Relaxed structures: CsLaS2O8

In CsLaS2O8, every S atom was replaced by Se, Mo or Te. Each began in the structure of CsLaS2O8, and the atoms and the lattice relaxed within its symmetry.

CsLaS2O8 (P-3m1), relaxed in BEEF-vdW (VASP):
{"group": "P-3m1", "cell": {"a": 5.682, "c": 8.941}, "sites": [["Cs", "1a", 0, 0, 0], ["La", "1b", 0, 0, 0.5], ["O", "2d", "1/3", "2/3", 0.1102], ["O", "6i", 0.1914, 0.3828, 0.3329], ["S", "2d", "1/3", "2/3", 0.2728]]}

CsLaSe2O8 (P-3m1), relaxed in PBEsol (our DFT code):
{"group": "P-3m1", "cell": {"a": 5.856, "c": 8.698}, "sites": [["Cs", "1a", 0, 0, 0], ["La", "1b", 0, 0, 0.5], ["O", "2d", "1/3", "2/3", 0.0734], ["O", "6i", 0.1804, 0.3608, 0.329], ["Se", "2d", "1/3", "2/3", 0.2599]]}

CsLaSe2O8 (P-3m1), relaxed in BEEF-vdW (VASP):
{"group": "P-3m1", "cell": {"a": 5.949, "c": 9.006}, "sites": [["Cs", "1a", 0, 0, 0], ["La", "1b", 0, 0, 0.5], ["O", "2d", "1/3", "2/3", 0.0833], ["O", "6i", 0.1811, 0.3621, 0.3326], ["Se", "2d", "1/3", "2/3", 0.2657]]}

CsLaMo2O8 (P-3m1), relaxed in PBEsol (our DFT code):
{"group": "P-3m1", "cell": {"a": 6.124, "c": 8.304}, "sites": [["Cs", "1a", 0, 0, 0], ["La", "1b", 0, 0, 0.5], ["Mo", "2d", "1/3", "2/3", 0.2498], ["O", "2d", "1/3", "2/3", 0.0423], ["O", "6i", 0.1743, 0.3485, 0.3194]]}

CsLaMo2O8 (P-3m1), relaxed in BEEF-vdW (VASP):
{"group": "P-3m1", "cell": {"a": 6.228, "c": 8.637}, "sites": [["Cs", "1a", 0, 0, 0], ["La", "1b", 0, 0, 0.5], ["Mo", "2d", "1/3", "2/3", 0.2585], ["O", "2d", "1/3", "2/3", 0.0574], ["O", "6i", 0.1759, 0.3518, 0.3262]]}

CsLaTe2O8 (P-3m1), relaxed in PBEsol (our DFT code):
{"group": "P-3m1", "cell": {"a": 6.135, "c": 8.472}, "sites": [["Cs", "1a", 0, 0, 0], ["La", "1b", 0, 0, 0.5], ["O", "2d", "1/3", "2/3", 0.0334], ["O", "6i", 0.1724, 0.3449, 0.3245], ["Te", "2d", "1/3", "2/3", 0.2461]]}

CsLaTe2O8 (P-3m1), relaxed in BEEF-vdW (VASP):
{"group": "P-3m1", "cell": {"a": 6.236, "c": 8.827}, "sites": [["Cs", "1a", 0, 0, 0], ["La", "1b", 0, 0, 0.5], ["O", "2d", "1/3", "2/3", 0.0486], ["O", "6i", 0.1736, 0.3472, 0.33], ["Te", "2d", "1/3", "2/3", 0.2549]]}

CsLaSe2O8 (P-3m1), held on the lattice of CsLaS2O8, relaxed in r2SCAN (our DFT code):
{"group": "P-3m1", "cell": {"a": 5.639, "c": 8.698}, "sites": [["Cs", "1a", 0, 0, 0], ["La", "1b", 0, 0, 0.5], ["O", "2d", "1/3", "2/3", 0.0601], ["O", "6i", 0.1771, 0.3542, 0.3158], ["Se", "2d", "1/3", "2/3", 0.2454]]}

CsLaSe2O8 (P-3m1), held on the lattice of CsLaS2O8, relaxed in PBEsol (our DFT code):
{"group": "P-3m1", "cell": {"a": 5.622, "c": 8.67}, "sites": [["Cs", "1a", 0, 0, 0], ["La", "1b", 0, 0, 0.5], ["O", "2d", "1/3", "2/3", 0.0584], ["O", "6i", 0.1755, 0.351, 0.3163], ["Se", "2d", "1/3", "2/3", 0.2453]]}

CsLaSe2O8 (P-3m1), held on the lattice of CsLaS2O8, relaxed in BEEF-vdW (VASP):
{"group": "P-3m1", "cell": {"a": 5.682, "c": 8.942}, "sites": [["Cs", "1a", 0, 0, 0], ["La", "1b", 0, 0, 0.5], ["O", "2d", "1/3", "2/3", 0.0665], ["O", "6i", 0.1757, 0.3515, 0.3192], ["Se", "2d", "1/3", "2/3", 0.2499]]}
